Relaxed crystal structures

CaRuO4 (Pbcn), relaxed in r2SCAN+rVV10:
{"group": "Pbcn", "cell": {"a": 5.177, "b": 11.773, "c": 5.079}, "sites": [["Ca", "4c", 0, 0.1363, 0.25], ["Ru", "4c", 0, 0.4117, 0.25], ["O", "8d", 0.2309, 0.4714, 0.4844], ["O", "8d", 0.1815, 0.3075, 0.0745]]}

CsReO4 (Pbcn), relaxed in r2SCAN+rVV10:
{"group": "Pbcn", "cell": {"a": 6.048, "b": 14.501, "c": 5.924}, "sites": [["Cs", "4c", 0, 0.1265, 0.25], ["Re", "4c", 0, 0.3941, 0.25], ["O", "8d", 0.2101, 0.4611, 0.3624], ["O", "8d", 0.1043, 0.3228, 0.0419]]}

KTcO4 (Pbcn), relaxed in r2SCAN+rVV10:
{"group": "Pbcn", "cell": {"a": 5.41, "b": 13.228, "c": 5.701}, "sites": [["K", "4c", 0, 0.1211, 0.25], ["Tc", "4c", 0, 0.3859, 0.25], ["O", "8d", 0.224, 0.4586, 0.3814], ["O", "8d", 0.1333, 0.3091, 0.0441]]}

RbTcO4 (Pbcn), relaxed in r2SCAN+rVV10:
{"group": "Pbcn", "cell": {"a": 5.642, "b": 13.832, "c": 5.814}, "sites": [["Rb", "4c", 0, 0.1238, 0.25], ["Tc", "4c", 0, 0.3885, 0.25], ["O", "8d", 0.2199, 0.4583, 0.3687], ["O", "8d", 0.1168, 0.3148, 0.0421]]}

TlReO4 (Pbcn), relaxed in r2SCAN+rVV10:
{"group": "Pbcn", "cell": {"a": 5.62, "b": 13.612, "c": 5.769}, "sites": [["Tl", "4c", 0, 0.1216, 0.25], ["Re", "4c", 0, 0.3903, 0.25], ["O", "8d", 0.2207, 0.4614, 0.3782], ["O", "8d", 0.1244, 0.3144, 0.0432]]}

CsTcO4 (Pbcn), relaxed in r2SCAN+rVV10:
{"group": "Pbcn", "cell": {"a": 5.737, "b": 15.019, "c": 5.677}, "sites": [["Cs", "4c", 0, 0.1239, 0.25], ["Tc", "4c", 0, 0.3805, 0.25], ["O", "8d", 0.2453, 0.4454, 0.2646], ["O", "8d", 0.0139, 0.3139, 0.0053]]}

CsOsO4 (Pbcn), relaxed in r2SCAN+rVV10:
{"group": "Pbcn", "cell": {"a": 5.859, "b": 14.732, "c": 5.781}, "sites": [["Cs", "4c", 0, 0.125, 0.25], ["Os", "4c", 0, 0.3839, 0.25], ["O", "8d", 0.2536, 0.4428, 0.2949], ["O", "8d", 0.0424, 0.3217, -0.0027]]}

RbOsO4 (Pbcn), relaxed in r2SCAN+rVV10:
{"group": "Pbcn", "cell": {"a": 5.879, "b": 13.494, "c": 5.788}, "sites": [["Rb", "4c", 0, 0.1256, 0.25], ["Os", "4c", 0, 0.3957, 0.25], ["O", "8d", 0.2176, 0.4582, 0.3934], ["O", "8d", 0.1292, 0.321, 0.0422]]}

SnWO4 (Pbcn), relaxed in r2SCAN+rVV10:
{"group": "Pbcn", "cell": {"a": 5.242, "b": 12.472, "c": 5.418}, "sites": [["Sn", "4c", 0, 0.115, 0.25], ["W", "4c", 0, 0.4012, 0.25], ["O", "8d", 0.244, 0.4724, 0.4331], ["O", "8d", 0.158, 0.312, 0.0523]]}

RbReO4 (Pbcn), relaxed in r2SCAN+rVV10:
{"group": "Pbcn", "cell": {"a": 5.706, "b": 13.763, "c": 5.837}, "sites": [["Rb", "4c", 0, 0.1233, 0.25], ["Re", "4c", 0, 0.3906, 0.25], ["O", "8d", 0.2156, 0.4608, 0.3781], ["O", "8d", 0.1249, 0.3156, 0.0467]]}

RbReO4 (Pbcn), relaxed in r2SCAN:
{"group": "Pbcn", "cell": {"a": 5.717, "b": 13.961, "c": 6.024}, "sites": [["Rb", "4c", 0, 0.1233, 0.25], ["Re", "4c", 0, 0.391, 0.25], ["O", "8d", 0.2137, 0.4604, 0.376], ["O", "8d", 0.1275, 0.3173, 0.054]]}

RbReO4 (I41/a), relaxed in r2SCAN+rVV10:
{"group": "I4_1/a", "origin": 2, "cell": {"a": 5.819, "c": 12.798}, "sites": [["Rb", "4a", 0, 0.25, 0.125], ["Re", "4b", 0, 0.25, 0.625], ["O", "16f", 0.1219, 0.0386, 0.7022]]}

RbReO4 (Pnma), relaxed in r2SCAN+rVV10:
{"group": "Pnma", "cell": {"a": 5.36, "b": 5.814, "c": 13.425}, "sites": [["Rb", "4c", 0.0277, 0.25, 0.1289], ["Re", "4c", 0.4522, 0.25, 0.8818], ["O", "4c", 0.1185, 0.25, 0.5079], ["O", "4c", 0.1353, 0.25, 0.9083], ["O", "8d", 0.0263, 0.0084, 0.6869]]}

RbReO4 (Pnma), relaxed in r2SCAN+rVV10:
{"group": "Pnma", "cell": {"a": 9.079, "b": 6.191, "c": 7.699}, "sites": [["Rb", "4c", 0.1732, 0.25, 0.1696], ["Re", "4c", 0.0762, 0.25, 0.6856], ["O", "4c", 0.9165, 0.25, 0.5619], ["O", "4c", 0.2289, 0.25, 0.5522], ["O", "8d", 0.082, 0.0229, 0.8159]]}
